Relaxed crystal structures

Tl2Nb3S6 (R32), relaxed in r2SCAN+rVV10:
{"group": "R32", "cell": {"a": 5.848, "c": 24.031}, "sites": [["Tl", "6c", 0, 0, 0.1665], ["Nb", "3a", 0, 0, 0], ["Nb", "6c", 0, 0, 0.3332], ["S", "18f", 0.0001, 0.3317, 0.6025]]}

Nb2NS2 (P-3m1), relaxed in r2SCAN+rVV10:
{"group": "P-3m1", "cell": {"a": 3.3, "c": 8.493}, "sites": [["N", "1a", 0, 0, 0], ["Nb", "2d", "1/3", "2/3", 0.1334], ["S", "2d", "2/3", "1/3", 0.3205]]}

HfNbS4 (P2/m), relaxed in r2SCAN:
{"group": "P2/m", "cell": {"a": 6.109, "b": 3.501, "c": 6.113, "beta": 90.3}, "sites": [["Nb", "1a", 0, 0, 0], ["Hf", "1e", 0.5, 0.5, 0], ["S", "2m", 0.3277, 0, 0.2434], ["S", "2n", 0.8387, 0.5, 0.2419]]}

TaNbS (P4/nmm), relaxed in LDA:
{"group": "P4/nmm", "origin": 2, "cell": {"a": 3.288, "c": 8.909}, "sites": [["Ta", "2c", 0.25, 0.25, 0.0865], ["Nb", "2c", 0.25, 0.25, 0.7187], ["S", "2c", 0.25, 0.25, 0.3824]]}

TaNbS6 (Pm), relaxed in r2SCAN:
{"group": "Pm", "cell": {"a": 4.952, "b": 3.356, "c": 9.289, "beta": 97.55}, "sites": [["Nb", "1a", 0.284, 0, 0.65], ["Ta", "1b", 0.7074, 0.5, 0.3398], ["S", "1a", 0.7583, 0, 0.5459], ["S", "1a", 0.43, 0, 0.1835], ["S", "1a", 0.9069, 0, 0.183], ["S", "1b", 0.2341, 0.5, 0.4481], ["S", "1b", 0.5346, 0.5, 0.8233], ["S", "1b", 0.1202, 0.5, 0.8242]]}

TiNbS6 (Pm), relaxed in r2SCAN:
{"group": "Pm", "cell": {"a": 5.032, "b": 3.382, "c": 9.263, "beta": 97.47}, "sites": [["Nb", "1a", 0.284, 0, 0.65], ["Ti", "1b", 0.7132, 0.5, 0.3548], ["S", "1a", 0.7609, 0, 0.5535], ["S", "1a", 0.4711, 0, 0.1906], ["S", "1a", 0.8743, 0, 0.189], ["S", "1b", 0.2361, 0.5, 0.4509], ["S", "1b", 0.5272, 0.5, 0.8256], ["S", "1b", 0.1263, 0.5, 0.8264]]}

ZrNbS6 (Pm), relaxed in r2SCAN:
{"group": "Pm", "cell": {"a": 5.102, "b": 3.491, "c": 9.357, "beta": 97.34}, "sites": [["Nb", "1a", 0.284, 0, 0.65], ["Zr", "1b", 0.7138, 0.5, 0.3516], ["S", "1a", 0.7629, 0, 0.5599], ["S", "1a", 0.4685, 0, 0.1789], ["S", "1a", 0.8745, 0, 0.177], ["S", "1b", 0.2377, 0.5, 0.4533], ["S", "1b", 0.5221, 0.5, 0.8218], ["S", "1b", 0.127, 0.5, 0.8222]]}

NbSeS2 (P21/m), relaxed in r2SCAN+rVV10:
{"group": "P2_1/m", "cell": {"a": 5.044, "b": 3.39, "c": 9.078, "beta": 99.08}, "sites": [["Nb", "2e", 0.3, 0.25, 0.6606], ["S", "2e", 0.7646, 0.25, 0.5483], ["S", "2e", 0.4236, 0.25, 0.1775], ["Se", "2e", 0.9038, 0.25, 0.1658]]}
